Relaxed structures: Pm-3m Ca3PN(110) on R-3m CaCN2(01-12)

2 cells of Ca3PN(110) on 3 of CaCN2(01-12), with [1-10] along [20-2-1]; the film is strained by −0.8% and −4.4% in the plane and +1.3% along its normal. The learned potential PET-MAD placed the film on the substrate, for up to three pairs of terminations. DFT then relaxed up to 6 Å on each side of the interface, with the rest of the substrate held and the rest of the film rigid, and the same atoms of each slab alone.

The interface (21 C, 63 Ca, 56 N and 14 P atoms), relaxed in r2SCAN+rVV10:
154
Lattice="3.6669 5.3789 0 -7.3338 5.3789 0 0 0 56" pbc="T T F"
N -1.832 1.681 6.569
N -5.499 7.06 6.569
N -1.832 7.06 6.569
C -5.498 5.9 6.933
C -1.831 5.9 6.933
C 1.836 5.9 6.933
Ca -3.663 3.148 7.01
Ca 0.003 3.148 7.01
Ca -3.663 8.527 7.01
N -5.497 4.724 7.323
N -1.83 4.724 7.323
N 1.837 4.724 7.323
N -3.667 2.966 9.41
N 0 2.966 9.41
N -3.667 8.344 9.41
Ca -5.499 4.524 9.83
Ca -1.832 4.524 9.83
Ca 1.835 4.524 9.83
C 0 1.831 9.871
C -3.667 7.21 9.871
C 0 7.21 9.871
N 0.001 0.696 10.332
N -3.666 6.075 10.332
N 0.001 6.075 10.332
N -5.5 4.2 12.29
N -1.833 4.2 12.29
N 1.834 4.2 12.29
Ca 0 0.379 12.775
C -1.833 3.069 12.775
C 1.834 3.069 12.775
Ca -3.667 5.758 12.775
Ca 0 5.758 12.775
C -1.833 8.448 12.775
N -1.833 1.938 13.259
N -5.5 7.317 13.259
N -1.833 7.317 13.259
N 0 0.071 15.21
N -3.667 5.449 15.21
N 0 5.449 15.21
Ca -1.833 1.629 15.694
C -3.667 4.319 15.694
C 0 4.319 15.694
Ca -5.5 7.008 15.694
Ca -1.833 7.008 15.694
C -3.667 9.697 15.694
N -3.667 3.188 16.178
N 0 3.188 16.178
N -3.667 8.567 16.178
N -5.5 6.699 18.129
N -1.833 6.699 18.129
N 1.833 6.699 18.129
Ca -3.667 2.879 18.613
Ca 0 2.879 18.613
C -5.5 5.569 18.613
C -1.833 5.569 18.613
C 1.834 5.569 18.613
Ca -3.667 8.258 18.613
N -5.5 4.438 19.097
N -1.833 4.438 19.097
N 1.833 4.438 19.097
N -0.008 2.577 21.081
N -3.639 7.929 21.072
N -0.019 8.016 21.063
C -0.015 6.851 21.433
C -0.023 1.428 21.538
Ca 1.862 4.118 21.495
Ca -1.826 4.112 21.551
Ca -5.535 4.194 21.575
C -3.633 6.802 21.559
N -0.007 5.685 21.819
N -0.039 0.292 21.988
N -3.627 5.674 22.047
N 1.754 3.947 23.955
Ca 0.097 5.638 24.139
N -1.81 9.21 24.064
C 1.729 2.73 24.155
N -1.728 3.996 24.256
Ca -3.749 5.447 24.477
N -5.594 6.94 24.5
C -1.833 8.045 24.457
C -1.735 2.801 24.577
N -1.758 1.618 24.887
N -1.855 6.889 24.861
Ca -3.666 10.653 24.89
Ca -5.356 8.15 26.701
Ca -1.496 5.475 26.904
N -4.027 9.94 27.213
Ca 1.817 6.487 27.378
Ca -1.979 8.713 27.561
N -0.313 7.125 27.885
P -4.011 5.926 27.984
P -0.234 3.318 28.317
Ca -6.59 6.049 29.416
Ca -3.034 3.416 29.45
Ca -4.849 8.891 29.706
Ca -0.779 5.995 29.83
Ca -3.846 6.024 31.144
N -5.716 7.324 31.177
P -2.069 8.68 31.224
Ca -0.338 3.116 31.304
N -2.06 4.615 31.255
P 1.683 5.93 31.417
Ca -2.982 3.257 32.937
Ca -6.648 5.947 32.937
Ca -1.148 5.947 32.937
Ca -4.815 8.636 32.937
P -0.231 3.257 34.62
P -3.898 5.947 34.62
Ca 1.602 5.947 34.62
N -0.231 7.291 34.62
Ca -2.065 8.636 34.62
N -3.898 9.981 34.62
Ca -2.982 3.257 36.302
Ca -6.648 5.947 36.302
Ca -1.148 5.947 36.302
Ca -4.815 8.636 36.302
Ca -0.231 3.257 37.985
N -2.065 4.602 37.985
Ca -3.898 5.947 37.985
P 1.602 5.947 37.985
N -5.732 7.291 37.985
P -2.065 8.636 37.985
Ca -2.982 3.257 39.668
Ca -6.648 5.947 39.668
Ca -1.148 5.947 39.668
Ca -4.815 8.636 39.668
P -0.231 3.257 41.351
P -3.898 5.947 41.351
Ca 1.602 5.947 41.351
N -0.231 7.291 41.351
Ca -2.065 8.636 41.351
N -3.898 9.981 41.351
Ca -2.982 3.257 43.034
Ca -6.648 5.947 43.034
Ca -1.148 5.947 43.034
Ca -4.815 8.636 43.034
P 1.634 5.968 44.599
P -2.033 8.658 44.599
Ca -0.268 3.216 44.716
N -2.061 4.617 44.722
Ca -3.935 5.906 44.716
N -5.728 7.306 44.722
Ca -1.005 6.138 46.193
Ca -4.672 8.827 46.193
Ca -2.942 3.38 46.538
Ca -6.609 6.069 46.538
P -0.23 3.31 47.794
P -3.897 5.999 47.794
N -0.337 7.153 48.195
N -4.004 9.842 48.195
Ca 1.792 6.233 48.415
Ca -1.875 8.922 48.415
Ca -1.481 5.513 49.195
Ca -5.148 8.202 49.195

The strained slab of Pm-3m Ca3PN(110) alone (42 Ca, 14 N and 14 P atoms), relaxed in r2SCAN+rVV10:
70
Lattice="3.6669 5.3789 0 -7.3338 5.3789 0 0 0 35.84" pbc="T T F"
Ca -1.513 5.341 6.712
Ca -5.179 8.03 6.713
Ca 1.78 6.084 7.52
Ca -1.883 8.778 7.514
N -0.361 6.99 7.691
N -4.026 9.678 7.691
P -0.246 3.162 8.091
P -3.913 5.851 8.093
Ca -2.948 3.235 9.375
Ca -6.617 5.926 9.374
Ca -1.018 5.986 9.704
Ca -4.678 8.671 9.704
Ca -0.269 3.081 11.19
N -2.065 4.476 11.168
Ca -3.94 5.765 11.193
N -5.732 7.165 11.168
P 1.632 5.835 11.252
P -2.034 8.525 11.255
Ca -2.99 3.114 12.874
Ca -6.657 5.803 12.874
Ca -1.156 5.803 12.874
Ca -4.823 8.493 12.874
P -0.24 3.114 14.556
P -3.907 5.803 14.556
Ca 1.594 5.803 14.556
N -0.24 7.148 14.556
Ca -2.073 8.493 14.556
N -3.907 9.837 14.556
Ca -2.99 3.114 16.239
Ca -6.657 5.803 16.239
Ca -1.156 5.803 16.239
Ca -4.823 8.493 16.239
Ca -0.24 3.114 17.922
N -2.073 4.458 17.922
Ca -3.907 5.803 17.922
P 1.594 5.803 17.922
N -5.74 7.148 17.922
P -2.073 8.493 17.922
Ca -2.99 3.114 19.605
Ca -6.657 5.803 19.605
Ca -1.156 5.803 19.605
Ca -4.823 8.493 19.605
P -0.24 3.114 21.288
P -3.907 5.803 21.288
Ca 1.594 5.803 21.288
N -0.24 7.148 21.288
Ca -2.073 8.493 21.288
N -3.907 9.837 21.288
Ca -2.99 3.114 22.971
Ca -6.657 5.803 22.971
Ca -1.156 5.803 22.971
Ca -4.823 8.493 22.971
P 1.625 5.825 24.536
P -2.041 8.514 24.536
Ca -0.276 3.073 24.652
N -2.07 4.474 24.659
Ca -3.943 5.762 24.652
N -5.737 7.163 24.659
Ca -1.014 5.995 26.129
Ca -4.681 8.684 26.129
Ca -2.95 3.236 26.475
Ca -6.617 5.926 26.475
P -0.238 3.167 27.731
P -3.905 5.856 27.731
N -0.345 7.009 28.132
N -4.012 9.699 28.132
Ca 1.784 6.09 28.352
Ca -1.883 8.779 28.352
Ca -1.49 5.369 29.132
Ca -5.157 8.059 29.132
